Relaxed structures from a DFT study of these cases:
- a single Ru adatom on bare TiC(100)
- a 2-atom Ru cluster on bare TiC(100)
- a 3-atom Ru cluster on bare TiC(100)
- a 4-atom Ru cluster on bare TiC(100)
- a 5-atom Ru cluster on bare TiC(100)
- a 6-atom Ru cluster on bare TiC(100)

They can include metastable forms and reference structures, such as a clean host or a free molecule. Learned potentials proposed many of the starting structures, and made any amorphous part.

A slab (C52Ru5Ti52, net moment 2 μB), relaxed in RPBE with the first 52 atoms held:
109
Lattice="11.0156 0 0 0 11.0156 0 0 0 25" pbc="T T F"
C 0 0 2
Ti 2.118 0.424 2
C 4.237 0.847 2
Ti 6.355 1.271 2
C 8.474 1.695 2
Ti 10.592 2.118 2
C 1.695 2.542 2
Ti 3.813 2.966 2
C 5.932 3.389 2
Ti 8.05 3.813 2
C 10.168 4.237 2
Ti 1.271 4.66 2
C 3.389 5.084 2
Ti 5.508 5.508 2
C 7.626 5.932 2
Ti 9.745 6.355 2
C 0.847 6.779 2
Ti 2.966 7.202 2
C 5.084 7.626 2
Ti 7.202 8.05 2
C 9.321 8.474 2
Ti 0.424 8.897 2
C 2.542 9.321 2
Ti 4.66 9.745 2
C 6.779 10.168 2
Ti 8.897 10.592 2
Ti 0 0 4.16
C 2.118 0.424 4.16
Ti 4.237 0.847 4.16
C 6.355 1.271 4.16
Ti 8.474 1.695 4.16
C 10.592 2.118 4.16
Ti 1.695 2.542 4.16
C 3.813 2.966 4.16
Ti 5.932 3.389 4.16
C 8.05 3.813 4.16
Ti 10.168 4.237 4.16
C 1.271 4.66 4.16
Ti 3.389 5.084 4.16
C 5.508 5.508 4.16
Ti 7.626 5.932 4.16
C 9.745 6.355 4.16
Ti 0.847 6.779 4.16
C 2.966 7.202 4.16
Ti 5.084 7.626 4.16
C 7.202 8.05 4.16
Ti 9.321 8.474 4.16
C 0.424 8.897 4.16
Ti 2.542 9.321 4.16
C 4.66 9.745 4.16
Ti 6.779 10.168 4.16
C 8.897 10.592 4.16
Ti 6.355 1.271 6.234
Ti 2.107 0.419 6.308
C 4.246 0.85 6.345
C 8.464 1.692 6.345
Ti 10.603 2.123 6.308
Ti 3.817 2.963 6.325
C 5.934 3.38 6.345
Ti 8.048 3.809 6.326
Ti 1.277 4.663 6.322
Ti 5.503 5.519 6.308
Ti 9.747 6.349 6.322
C 0.847 6.779 6.346
Ti 2.963 7.208 6.322
Ti 7.207 8.039 6.308
Ti 0.418 8.895 6.322
Ti 4.663 9.748 6.325
C 6.776 10.178 6.345
Ti 8.893 10.594 6.326
C 1.699 2.546 6.359
C 10.164 4.24 6.362
C 3.386 5.08 6.363
C 7.63 5.928 6.359
C 5.08 7.63 6.359
C 9.324 8.478 6.362
C 2.546 9.318 6.363
C 11.011 11.012 6.359
Ti 4.106 0.823 8.446
Ti 8.604 1.72 8.447
Ti 5.907 3.52 8.446
Ti 0.847 6.779 8.445
Ti 6.804 10.038 8.446
Ti 1.663 2.552 8.463
Ti 10.204 4.263 8.469
Ti 3.363 5.12 8.469
Ti 7.636 5.964 8.463
Ti 5.074 7.594 8.463
Ti 9.347 8.438 8.469
Ti 2.507 9.295 8.469
Ti 0.032 11.006 8.463
C 2.092 0.417 8.555
C 10.618 2.125 8.555
C 1.262 4.667 8.577
C 5.501 5.534 8.555
C 9.751 6.364 8.577
C 2.959 7.194 8.577
C 7.209 8.024 8.555
C 0.432 8.891 8.577
C 3.81 2.97 8.751
C 8.055 3.816 8.751
C 4.656 9.742 8.751
C 8.9 10.587 8.75
C 6.355 1.271 9.417
Ru 7.861 0.265 10.443
Ru 4.85 2.277 10.443
Ru 7.361 2.777 10.443
Ru 5.349 10.782 10.443
Ru 6.356 1.271 12.347

A slab (C52Ru5Ti52, net moment 1.7 μB), relaxed in PBEsol with the first 52 atoms held:
109
Lattice="11.0156 0 0 0 11.0156 0 0 0 25" pbc="T T F"
C 0 0 2
Ti 2.118 0.424 2
C 4.237 0.847 2
Ti 6.355 1.271 2
C 8.474 1.695 2
Ti 10.592 2.118 2
C 1.695 2.542 2
Ti 3.813 2.966 2
C 5.932 3.389 2
Ti 8.05 3.813 2
C 10.168 4.237 2
Ti 1.271 4.66 2
C 3.389 5.084 2
Ti 5.508 5.508 2
C 7.626 5.932 2
Ti 9.745 6.355 2
C 0.847 6.779 2
Ti 2.966 7.202 2
C 5.084 7.626 2
Ti 7.202 8.05 2
C 9.321 8.474 2
Ti 0.424 8.897 2
C 2.542 9.321 2
Ti 4.66 9.745 2
C 6.779 10.168 2
Ti 8.897 10.592 2
Ti 0 0 4.16
C 2.118 0.424 4.16
Ti 4.237 0.847 4.16
C 6.355 1.271 4.16
Ti 8.474 1.695 4.16
C 10.592 2.118 4.16
Ti 1.695 2.542 4.16
C 3.813 2.966 4.16
Ti 5.932 3.389 4.16
C 8.05 3.813 4.16
Ti 10.168 4.237 4.16
C 1.271 4.66 4.16
Ti 3.389 5.084 4.16
C 5.508 5.508 4.16
Ti 7.626 5.932 4.16
C 9.745 6.355 4.16
Ti 0.847 6.779 4.16
C 2.966 7.202 4.16
Ti 5.084 7.626 4.16
C 7.202 8.05 4.16
Ti 9.321 8.474 4.16
C 0.424 8.897 4.16
Ti 2.542 9.321 4.16
C 4.66 9.745 4.16
Ti 6.779 10.168 4.16
C 8.897 10.592 4.16
Ti 6.355 1.271 6.205
Ti 2.103 0.418 6.261
C 4.243 0.85 6.282
C 8.467 1.692 6.282
Ti 10.608 2.124 6.261
C 1.699 2.546 6.305
Ti 3.814 2.966 6.283
C 5.934 3.383 6.282
Ti 8.05 3.812 6.283
C 10.166 4.241 6.308
Ti 1.278 4.664 6.276
C 3.386 5.082 6.308
Ti 5.502 5.524 6.261
C 7.63 5.927 6.305
Ti 9.748 6.348 6.276
C 0.847 6.779 6.293
Ti 2.962 7.209 6.276
C 5.08 7.631 6.305
Ti 7.208 8.034 6.261
C 9.325 8.476 6.308
Ti 0.417 8.894 6.276
C 2.544 9.317 6.308
Ti 4.66 9.746 6.283
C 6.777 10.175 6.282
Ti 8.896 10.592 6.283
C 11.011 11.011 6.305
Ti 4.092 0.82 8.336
Ti 8.618 1.722 8.336
Ti 5.904 3.534 8.336
Ti 6.806 10.024 8.336
C 2.084 0.415 8.447
C 10.627 2.127 8.447
Ti 1.666 2.551 8.368
Ti 10.205 4.261 8.374
Ti 3.365 5.121 8.374
C 5.499 5.543 8.447
Ti 7.635 5.96 8.368
Ti 0.847 6.779 8.351
Ti 5.075 7.597 8.368
C 7.211 8.015 8.447
Ti 9.345 8.437 8.374
Ti 2.505 9.297 8.374
Ti 0.029 11.006 8.368
C 1.264 4.668 8.47
C 9.752 6.362 8.47
C 2.958 7.195 8.47
C 0.431 8.89 8.47
C 3.816 2.968 8.621
C 8.052 3.81 8.621
C 4.658 9.748 8.62
C 8.894 10.59 8.621
C 6.355 1.271 9.22
Ru 7.833 0.283 10.272
Ru 4.877 2.259 10.272
Ru 7.343 2.749 10.272
Ru 5.367 10.808 10.272
Ru 6.355 1.271 12.115

A slab (C52Ru6Ti52, net moment 3.5 μB), relaxed in r2SCAN+rVV10 with the first 52 atoms held:
110
Lattice="11.0156 0 0 0 11.0156 0 0 0 25" pbc="T T F"
C 0 0 2
Ti 2.118 0.424 2
C 4.237 0.847 2
Ti 6.355 1.271 2
C 8.474 1.695 2
Ti 10.592 2.118 2
C 1.695 2.542 2
Ti 3.813 2.966 2
C 5.932 3.389 2
Ti 8.05 3.813 2
C 10.168 4.237 2
Ti 1.271 4.66 2
C 3.389 5.084 2
Ti 5.508 5.508 2
C 7.626 5.932 2
Ti 9.745 6.355 2
C 0.847 6.779 2
Ti 2.966 7.202 2
C 5.084 7.626 2
Ti 7.202 8.05 2
C 9.321 8.474 2
Ti 0.424 8.897 2
C 2.542 9.321 2
Ti 4.66 9.745 2
C 6.779 10.168 2
Ti 8.897 10.592 2
Ti 0 0 4.16
C 2.118 0.424 4.16
Ti 4.237 0.847 4.16
C 6.355 1.271 4.16
Ti 8.474 1.695 4.16
C 10.592 2.118 4.16
Ti 1.695 2.542 4.16
C 3.813 2.966 4.16
Ti 5.932 3.389 4.16
C 8.05 3.813 4.16
Ti 10.168 4.237 4.16
C 1.271 4.66 4.16
Ti 3.389 5.084 4.16
C 5.508 5.508 4.16
Ti 7.626 5.932 4.16
C 9.745 6.355 4.16
Ti 0.847 6.779 4.16
C 2.966 7.202 4.16
Ti 5.084 7.626 4.16
C 7.202 8.05 4.16
Ti 9.321 8.474 4.16
C 0.424 8.897 4.16
Ti 2.542 9.321 4.16
C 4.66 9.745 4.16
Ti 6.779 10.168 4.16
C 8.897 10.592 4.16
C 0.001 0.013 6.324
Ti 2.129 0.435 6.276
C 4.238 0.853 6.317
Ti 6.355 1.273 6.288
C 8.47 1.688 6.333
Ti 10.592 2.118 6.288
C 1.698 2.549 6.333
Ti 3.813 2.964 6.288
C 5.931 3.383 6.317
Ti 8.039 3.802 6.276
C 10.168 4.223 6.324
Ti 1.273 4.657 6.291
C 3.388 5.085 6.348
Ti 5.505 5.508 6.293
C 7.612 5.921 6.327
Ti 9.735 6.339 6.283
C 0.863 6.771 6.275
Ti 2.967 7.204 6.294
Ti 7.201 8.049 6.294
C 9.306 8.481 6.275
Ti 0.433 8.913 6.283
C 2.556 9.331 6.327
Ti 4.663 9.744 6.293
C 6.78 10.167 6.348
Ti 8.895 10.595 6.291
C 5.084 7.626 6.358
Ti 0.851 6.781 8.338
Ti 9.318 8.472 8.338
Ti 0.046 0.073 8.401
Ti 4.247 0.869 8.391
Ti 8.451 1.723 8.411
Ti 1.717 2.514 8.411
Ti 5.921 3.368 8.391
Ti 10.122 4.164 8.401
Ti 3.444 5.039 8.422
Ti 7.576 5.847 8.406
C 9.732 6.332 8.398
Ti 5.084 7.626 8.436
C 0.437 8.92 8.398
Ti 2.592 9.405 8.406
Ti 6.724 10.214 8.422
C 2.127 0.452 8.51
C 6.348 1.268 8.512
C 10.592 2.118 8.504
C 3.821 2.969 8.512
C 8.041 3.784 8.51
C 5.508 5.48 8.515
C 4.66 9.773 8.515
C 1.264 4.649 8.638
C 2.983 7.219 8.635
C 7.185 8.034 8.636
C 8.905 10.603 8.638
Ru 9.926 6.629 10.264
Ru 0.243 8.624 10.264
Ru 0.971 5.273 10.47
Ru 2.288 7.251 10.472
Ru 7.88 8.002 10.472
Ru 9.198 9.979 10.47

A slab (C52Ru6Ti52, net moment 6.1 μB), relaxed in r2SCAN+rVV10 with the first 52 atoms held:
110
Lattice="11.0156 0 0 0 11.0156 0 0 0 25" pbc="T T F"
C 0 0 2
Ti 2.118 0.424 2
C 4.237 0.847 2
Ti 6.355 1.271 2
C 8.474 1.695 2
Ti 10.592 2.118 2
C 1.695 2.542 2
Ti 3.813 2.966 2
C 5.932 3.389 2
Ti 8.05 3.813 2
C 10.168 4.237 2
Ti 1.271 4.66 2
C 3.389 5.084 2
Ti 5.508 5.508 2
C 7.626 5.932 2
Ti 9.745 6.355 2
C 0.847 6.779 2
Ti 2.966 7.202 2
C 5.084 7.626 2
Ti 7.202 8.05 2
C 9.321 8.474 2
Ti 0.424 8.897 2
C 2.542 9.321 2
Ti 4.66 9.745 2
C 6.779 10.168 2
Ti 8.897 10.592 2
Ti 0 0 4.16
C 2.118 0.424 4.16
Ti 4.237 0.847 4.16
C 6.355 1.271 4.16
Ti 8.474 1.695 4.16
C 10.592 2.118 4.16
Ti 1.695 2.542 4.16
C 3.813 2.966 4.16
Ti 5.932 3.389 4.16
C 8.05 3.813 4.16
Ti 10.168 4.237 4.16
C 1.271 4.66 4.16
Ti 3.389 5.084 4.16
C 5.508 5.508 4.16
Ti 7.626 5.932 4.16
C 9.745 6.355 4.16
Ti 0.847 6.779 4.16
C 2.966 7.202 4.16
Ti 5.084 7.626 4.16
C 7.202 8.05 4.16
Ti 9.321 8.474 4.16
C 0.424 8.897 4.16
Ti 2.542 9.321 4.16
C 4.66 9.745 4.16
Ti 6.779 10.168 4.16
C 8.897 10.592 4.16
C -0.001 0.01 6.323
Ti 2.115 0.415 6.299
C 4.236 0.849 6.331
Ti 6.358 1.273 6.28
C 8.468 1.694 6.314
Ti 10.588 2.115 6.295
C 1.696 2.536 6.348
Ti 3.815 2.961 6.295
C 5.933 3.388 6.314
Ti 8.047 3.813 6.286
C 10.163 4.233 6.331
Ti 1.27 4.664 6.309
C 3.398 5.077 6.328
Ti 5.511 5.504 6.285
C 7.623 5.929 6.322
Ti 9.74 6.354 6.311
C 0.848 6.772 6.298
Ti 2.973 7.195 6.305
C 5.092 7.626 6.32
Ti 7.205 8.051 6.283
C 9.309 8.48 6.322
Ti 0.424 8.908 6.318
C 2.554 9.333 6.314
Ti 4.663 9.747 6.286
C 6.781 10.172 6.311
Ti 8.892 10.596 6.284
Ti 10.935 0.043 8.441
Ti 4.3 0.863 8.403
Ti 8.448 1.697 8.391
Ti 1.693 2.549 8.411
Ti 5.946 3.38 8.39
Ti 10.114 4.182 8.418
Ti 3.463 5.04 8.419
Ti 7.591 5.919 8.402
Ti 0.839 6.789 8.381
Ti 5.141 7.635 8.392
Ti 9.251 8.518 8.41
C 0.397 8.903 8.426
Ti 2.632 9.337 8.419
Ti 6.772 10.182 8.385
C 6.348 1.272 8.494
C 10.552 2.126 8.5
C 3.83 2.961 8.509
C 8.04 3.801 8.502
C 1.28 4.626 8.522
C 5.525 5.494 8.504
C 9.71 6.353 8.499
C 3.016 7.205 8.478
C 7.194 8.058 8.494
C 4.695 9.746 8.495
C 8.873 10.602 8.503
C 2.127 0.439 8.601
Ru 0.687 8.741 10.345
Ru 1.208 5.109 10.43
Ru 10.114 6.555 10.413
Ru 2.65 7.183 10.4
Ru 1.747 10.891 10.398
Ru 0.814 6.987 12.096

A slab (C52Ru6Ti52), relaxed in RPBE with the first 52 atoms held:
110
Lattice="11.0156 0 0 0 11.0156 0 0 0 25" pbc="T T F"
C 0 0 2
Ti 2.118 0.424 2
C 4.237 0.847 2
Ti 6.355 1.271 2
C 8.474 1.695 2
Ti 10.592 2.118 2
C 1.695 2.542 2
Ti 3.813 2.966 2
C 5.932 3.389 2
Ti 8.05 3.813 2
C 10.168 4.237 2
Ti 1.271 4.66 2
C 3.389 5.084 2
Ti 5.508 5.508 2
C 7.626 5.932 2
Ti 9.745 6.355 2
C 0.847 6.779 2
Ti 2.966 7.202 2
C 5.084 7.626 2
Ti 7.202 8.05 2
C 9.321 8.474 2
Ti 0.424 8.897 2
C 2.542 9.321 2
Ti 4.66 9.745 2
C 6.779 10.168 2
Ti 8.897 10.592 2
Ti 0 0 4.16
C 2.118 0.424 4.16
Ti 4.237 0.847 4.16
C 6.355 1.271 4.16
Ti 8.474 1.695 4.16
C 10.592 2.118 4.16
Ti 1.695 2.542 4.16
C 3.813 2.966 4.16
Ti 5.932 3.389 4.16
C 8.05 3.813 4.16
Ti 10.168 4.237 4.16
C 1.271 4.66 4.16
Ti 3.389 5.084 4.16
C 5.508 5.508 4.16
Ti 7.626 5.932 4.16
C 9.745 6.355 4.16
Ti 0.847 6.779 4.16
C 2.966 7.202 4.16
Ti 5.084 7.626 4.16
C 7.202 8.05 4.16
Ti 9.321 8.474 4.16
C 0.424 8.897 4.16
Ti 2.542 9.321 4.16
C 4.66 9.745 4.16
Ti 6.779 10.168 4.16
C 8.897 10.592 4.16
Ti 2.127 0.433 6.304
C 4.238 0.852 6.345
Ti 6.355 1.272 6.315
Ti 10.592 2.118 6.315
Ti 3.813 2.965 6.315
C 5.93 3.385 6.345
Ti 8.041 3.804 6.304
Ti 1.273 4.657 6.318
Ti 5.505 5.508 6.319
Ti 9.737 6.341 6.313
C 0.861 6.772 6.308
Ti 2.967 7.204 6.323
Ti 7.202 8.049 6.323
C 9.307 8.481 6.308
Ti 0.432 8.911 6.313
Ti 4.663 9.744 6.319
Ti 8.895 10.595 6.318
C 0 0.012 6.354
C 8.471 1.689 6.36
C 1.698 2.548 6.36
C 10.169 4.225 6.354
C 3.388 5.084 6.374
C 7.614 5.923 6.355
C 5.084 7.626 6.382
C 2.554 9.33 6.355
C 6.78 10.168 6.374
Ti 4.247 0.866 8.443
Ti 5.922 3.37 8.443
Ti 0.857 6.777 8.403
Ti 9.312 8.475 8.403
Ti 0.041 0.068 8.456
Ti 8.452 1.727 8.461
Ti 1.716 2.51 8.461
Ti 10.127 4.169 8.456
Ti 3.442 5.04 8.476
Ti 7.579 5.856 8.462
C 9.736 6.338 8.464
Ti 5.084 7.626 8.481
C 0.432 8.915 8.464
Ti 2.589 9.397 8.462
Ti 6.726 10.213 8.476
C 2.128 0.45 8.581
C 6.347 1.27 8.581
C 10.592 2.118 8.577
C 3.822 2.966 8.581
C 8.041 3.787 8.581
C 5.508 5.482 8.588
C 4.66 9.771 8.588
C 1.268 4.641 8.721
C 2.99 7.216 8.712
C 7.179 8.036 8.712
C 8.9 10.611 8.721
Ru 9.921 6.616 10.355
Ru 0.247 8.636 10.355
Ru 0.975 5.252 10.568
Ru 2.307 7.255 10.567
Ru 7.861 7.998 10.567
Ru 9.193 10 10.568

A slab (C52Ru6Ti52), relaxed in PBEsol with the first 52 atoms held:
110
Lattice="11.0156 0 0 0 11.0156 0 0 0 25" pbc="T T F"
C 0 0 2
Ti 2.118 0.424 2
C 4.237 0.847 2
Ti 6.355 1.271 2
C 8.474 1.695 2
Ti 10.592 2.118 2
C 1.695 2.542 2
Ti 3.813 2.966 2
C 5.932 3.389 2
Ti 8.05 3.813 2
C 10.168 4.237 2
Ti 1.271 4.66 2
C 3.389 5.084 2
Ti 5.508 5.508 2
C 7.626 5.932 2
Ti 9.745 6.355 2
C 0.847 6.779 2
Ti 2.966 7.202 2
C 5.084 7.626 2
Ti 7.202 8.05 2
C 9.321 8.474 2
Ti 0.424 8.897 2
C 2.542 9.321 2
Ti 4.66 9.745 2
C 6.779 10.168 2
Ti 8.897 10.592 2
Ti 0 0 4.16
C 2.118 0.424 4.16
Ti 4.237 0.847 4.16
C 6.355 1.271 4.16
Ti 8.474 1.695 4.16
C 10.592 2.118 4.16
Ti 1.695 2.542 4.16
C 3.813 2.966 4.16
Ti 5.932 3.389 4.16
C 8.05 3.813 4.16
Ti 10.168 4.237 4.16
C 1.271 4.66 4.16
Ti 3.389 5.084 4.16
C 5.508 5.508 4.16
Ti 7.626 5.932 4.16
C 9.745 6.355 4.16
Ti 0.847 6.779 4.16
C 2.966 7.202 4.16
Ti 5.084 7.626 4.16
C 7.202 8.05 4.16
Ti 9.321 8.474 4.16
C 0.424 8.897 4.16
Ti 2.542 9.321 4.16
C 4.66 9.745 4.16
Ti 6.779 10.168 4.16
C 8.897 10.592 4.16
C 0.862 6.771 6.246
C 9.306 8.481 6.246
C 0.001 0.013 6.302
Ti 2.128 0.434 6.26
C 4.238 0.852 6.292
Ti 6.355 1.272 6.269
C 8.471 1.69 6.308
Ti 10.592 2.118 6.269
C 1.698 2.547 6.308
Ti 3.813 2.964 6.269
C 5.931 3.384 6.292
Ti 8.04 3.803 6.26
C 10.168 4.223 6.302
Ti 1.273 4.655 6.276
C 3.389 5.083 6.322
Ti 5.504 5.508 6.273
C 7.612 5.921 6.303
Ti 9.736 6.34 6.255
Ti 2.968 7.204 6.278
C 5.084 7.626 6.328
Ti 7.2 8.049 6.279
Ti 0.433 8.912 6.255
C 2.556 9.331 6.303
Ti 4.664 9.745 6.273
C 6.779 10.169 6.322
Ti 8.895 10.597 6.276
Ti 4.246 0.867 8.348
Ti 5.922 3.37 8.348
Ti 0.853 6.779 8.295
Ti 9.315 8.473 8.295
Ti 0.042 0.067 8.364
Ti 8.453 1.726 8.368
Ti 1.715 2.51 8.368
Ti 10.126 4.17 8.364
Ti 3.443 5.039 8.382
Ti 7.58 5.855 8.368
C 9.733 6.335 8.354
Ti 5.084 7.626 8.388
C 0.435 8.918 8.354
Ti 2.588 9.398 8.368
Ti 6.725 10.213 8.382
C 2.127 0.45 8.472
C 6.346 1.269 8.473
C 10.592 2.118 8.475
C 3.823 2.968 8.473
C 8.041 3.787 8.472
C 5.508 5.48 8.481
C 4.66 9.773 8.481
C 1.266 4.644 8.595
C 2.988 7.218 8.591
C 7.18 8.034 8.591
C 8.902 10.609 8.595
Ru 9.932 6.633 10.207
Ru 0.237 8.62 10.207
Ru 0.961 5.291 10.404
Ru 2.265 7.251 10.405
Ru 7.903 8.002 10.405
Ru 9.207 9.962 10.404

A slab (C52Ru6Ti52, net moment 4.3 μB), relaxed in RPBE with the first 52 atoms held:
110
Lattice="11.0156 0 0 0 11.0156 0 0 0 25" pbc="T T F"
C 0 0 2
Ti 2.118 0.424 2
C 4.237 0.847 2
Ti 6.355 1.271 2
C 8.474 1.695 2
Ti 10.592 2.118 2
C 1.695 2.542 2
Ti 3.813 2.966 2
C 5.932 3.389 2
Ti 8.05 3.813 2
C 10.168 4.237 2
Ti 1.271 4.66 2
C 3.389 5.084 2
Ti 5.508 5.508 2
C 7.626 5.932 2
Ti 9.745 6.355 2
C 0.847 6.779 2
Ti 2.966 7.202 2
C 5.084 7.626 2
Ti 7.202 8.05 2
C 9.321 8.474 2
Ti 0.424 8.897 2
C 2.542 9.321 2
Ti 4.66 9.745 2
C 6.779 10.168 2
Ti 8.897 10.592 2
Ti 0 0 4.16
C 2.118 0.424 4.16
Ti 4.237 0.847 4.16
C 6.355 1.271 4.16
Ti 8.474 1.695 4.16
C 10.592 2.118 4.16
Ti 1.695 2.542 4.16
C 3.813 2.966 4.16
Ti 5.932 3.389 4.16
C 8.05 3.813 4.16
Ti 10.168 4.237 4.16
C 1.271 4.66 4.16
Ti 3.389 5.084 4.16
C 5.508 5.508 4.16
Ti 7.626 5.932 4.16
C 9.745 6.355 4.16
Ti 0.847 6.779 4.16
C 2.966 7.202 4.16
Ti 5.084 7.626 4.16
C 7.202 8.05 4.16
Ti 9.321 8.474 4.16
C 0.424 8.897 4.16
Ti 2.542 9.321 4.16
C 4.66 9.745 4.16
Ti 6.779 10.168 4.16
C 8.897 10.592 4.16
Ti 2.114 0.415 6.331
Ti 6.358 1.272 6.306
C 8.469 1.694 6.34
Ti 10.589 2.118 6.323
Ti 3.814 2.963 6.324
C 5.932 3.388 6.341
Ti 8.049 3.814 6.314
Ti 1.27 4.66 6.343
Ti 5.51 5.504 6.314
Ti 9.739 6.356 6.338
C 0.848 6.774 6.325
Ti 2.977 7.196 6.339
C 5.092 7.626 6.348
Ti 7.204 8.05 6.312
Ti 0.426 8.91 6.349
C 2.554 9.334 6.341
Ti 4.661 9.746 6.315
C 6.781 10.171 6.337
Ti 8.895 10.594 6.313
C -0.001 0.008 6.352
C 4.236 0.847 6.358
C 1.695 2.533 6.376
C 10.16 4.232 6.354
C 3.4 5.076 6.352
C 7.624 5.93 6.352
C 9.31 8.48 6.35
Ti 8.448 1.696 8.439
Ti 5.945 3.379 8.439
Ti 0.849 6.777 8.417
Ti 5.138 7.634 8.449
Ti 6.775 10.18 8.435
Ti 10.937 0.046 8.501
Ti 4.3 0.861 8.457
Ti 1.693 2.552 8.468
Ti 10.115 4.184 8.479
Ti 3.456 5.045 8.481
Ti 7.59 5.918 8.458
C 3.005 7.199 8.536
Ti 9.256 8.513 8.469
C 0.409 8.9 8.498
Ti 2.631 9.334 8.484
C 6.348 1.272 8.563
C 10.549 2.127 8.567
C 3.834 2.956 8.577
C 8.038 3.801 8.568
C 1.273 4.63 8.559
C 5.527 5.494 8.575
C 9.723 6.361 8.571
C 7.195 8.06 8.564
C 4.701 9.747 8.562
C 8.874 10.604 8.571
C 2.125 0.441 8.694
Ru 0.744 8.782 10.431
Ru 1.259 5.052 10.486
Ru 10.097 6.53 10.493
Ru 2.679 7.175 10.48
Ru 1.738 10.921 10.513
Ru 0.814 6.924 12.126

A slab (C52Ru6Ti52, net moment 3.7 μB), relaxed in PBEsol with the first 52 atoms held:
110
Lattice="11.0156 0 0 0 11.0156 0 0 0 25" pbc="T T F"
C 0 0 2
Ti 2.118 0.424 2
C 4.237 0.847 2
Ti 6.355 1.271 2
C 8.474 1.695 2
Ti 10.592 2.118 2
C 1.695 2.542 2
Ti 3.813 2.966 2
C 5.932 3.389 2
Ti 8.05 3.813 2
C 10.168 4.237 2
Ti 1.271 4.66 2
C 3.389 5.084 2
Ti 5.508 5.508 2
C 7.626 5.932 2
Ti 9.745 6.355 2
C 0.847 6.779 2
Ti 2.966 7.202 2
C 5.084 7.626 2
Ti 7.202 8.05 2
C 9.321 8.474 2
Ti 0.424 8.897 2
C 2.542 9.321 2
Ti 4.66 9.745 2
C 6.779 10.168 2
Ti 8.897 10.592 2
Ti 0 0 4.16
C 2.118 0.424 4.16
Ti 4.237 0.847 4.16
C 6.355 1.271 4.16
Ti 8.474 1.695 4.16
C 10.592 2.118 4.16
Ti 1.695 2.542 4.16
C 3.813 2.966 4.16
Ti 5.932 3.389 4.16
C 8.05 3.813 4.16
Ti 10.168 4.237 4.16
C 1.271 4.66 4.16
Ti 3.389 5.084 4.16
C 5.508 5.508 4.16
Ti 7.626 5.932 4.16
C 9.745 6.355 4.16
Ti 0.847 6.779 4.16
C 2.966 7.202 4.16
Ti 5.084 7.626 4.16
C 7.202 8.05 4.16
Ti 9.321 8.474 4.16
C 0.424 8.897 4.16
Ti 2.542 9.321 4.16
C 4.66 9.745 4.16
Ti 6.779 10.168 4.16
C 8.897 10.592 4.16
C 11.013 0.009 6.298
Ti 2.115 0.416 6.286
C 4.238 0.847 6.306
Ti 6.358 1.272 6.262
C 8.469 1.694 6.29
Ti 10.588 2.119 6.276
C 1.695 2.533 6.322
Ti 3.814 2.964 6.277
C 5.932 3.388 6.29
Ti 8.049 3.814 6.269
C 10.158 4.23 6.301
Ti 1.27 4.657 6.291
C 3.403 5.074 6.298
Ti 5.51 5.504 6.269
C 7.623 5.929 6.301
Ti 9.735 6.355 6.284
C 0.848 6.774 6.262
Ti 2.981 7.196 6.283
C 5.093 7.625 6.297
Ti 7.203 8.05 6.266
C 9.307 8.481 6.296
Ti 0.425 8.912 6.29
C 2.557 9.335 6.284
Ti 4.663 9.746 6.268
C 6.781 10.171 6.287
Ti 8.893 10.594 6.267
Ti 8.448 1.696 8.348
Ti 5.944 3.378 8.348
Ti 0.851 6.777 8.305
Ti 6.775 10.179 8.345
Ti 10.936 0.044 8.403
Ti 4.298 0.86 8.364
Ti 1.691 2.555 8.378
Ti 10.117 4.187 8.388
C 1.273 4.632 8.439
Ti 3.454 5.046 8.386
Ti 7.591 5.918 8.367
C 9.726 6.363 8.45
C 3.004 7.198 8.419
Ti 5.137 7.633 8.361
Ti 9.257 8.51 8.374
C 0.404 8.894 8.386
Ti 2.634 9.33 8.381
C 6.348 1.272 8.457
C 10.547 2.126 8.466
C 3.834 2.957 8.472
C 8.038 3.8 8.462
C 5.527 5.493 8.469
C 7.196 8.058 8.461
C 4.703 9.745 8.46
C 8.874 10.602 8.464
C 2.123 0.439 8.56
Ru 1.252 5.079 10.326
Ru 10.124 6.52 10.327
Ru 2.664 7.176 10.323
Ru 0.758 8.77 10.277
Ru 1.738 10.886 10.339
Ru 0.827 6.928 11.915
